Relaxed point defects in TiVN (P4/nmm)

Each is one defect in a periodic cell, named by the atoms that it adds and removes. Nearby atoms may have rearranged, and its site needn't be the most stable one. Unless it was free, the lattice is the bulk crystal's, which may come from another functional.

One N vacancy (N19Ti20V20), relaxed in r2SCAN:
59
Lattice="-9.1147 -3.0382 0 3.0382 -9.1147 0 3.0382 6.0765 7.1379" pbc="T T T"
N -3.802 -9.874 1.038
Ti -5.313 -8.355 1.039
Ti 0.759 -8.351 1.039
Ti -2.284 -8.332 1.021
N -6.836 -6.836 1.03
N -3.797 -6.832 1
N -0.763 -6.835 1
N 2.279 -6.84 1.038
Ti -5.293 -5.311 1.021
Ti 0.736 -5.323 1.021
N -6.836 -3.794 1.038
N -3.794 -3.799 1
N -0.76 -3.801 1
Ti -8.355 -2.279 1.006
Ti -5.317 -2.282 1.039
Ti -2.273 -2.302 1.021
Ti 0.756 -2.279 1.039
N -3.798 -0.76 1.03
N -0.755 -0.759 1.038
Ti -2.279 -5.317 1.107
V 2.296 -6.853 2.995
V -3.799 -6.836 2.974
V -0.76 -6.837 2.974
V -3.798 -3.796 2.974
V -0.758 -3.798 2.974
V 2.279 -3.798 2.971
V -6.853 -0.776 2.995
V -3.798 -0.76 2.971
V -0.743 -0.743 2.995
V 2.262 -0.743 2.995
V -5.312 -5.319 4.149
V 0.754 -5.315 4.149
V -2.281 -2.284 4.149
V -5.315 0.765 4.149
V -2.279 -5.317 4.159
V 3.8 -5.32 4.166
V -5.32 -2.281 4.166
V 0.757 -2.275 4.166
V -2.275 0.762 4.166
V 0.76 0.76 4.303
N -2.279 -5.317 6.105
N 0.752 -5.314 6.116
Ti -3.804 -3.787 6.112
Ti -0.749 -3.791 6.112
Ti 2.279 -3.798 6.115
Ti 5.307 -3.804 6.112
N -2.282 -2.286 6.116
N 0.759 -2.286 6.116
N 3.806 -2.282 6.116
Ti -3.798 -0.76 6.115
Ti -0.806 -0.792 6.078
Ti 2.311 -0.806 6.078
N -5.314 0.767 6.116
N -2.286 0.76 6.116
N 3.805 0.759 6.116
Ti -3.791 2.268 6.112
Ti -0.792 2.325 6.078
Ti 2.325 2.311 6.078
N 0.76 3.805 6.116
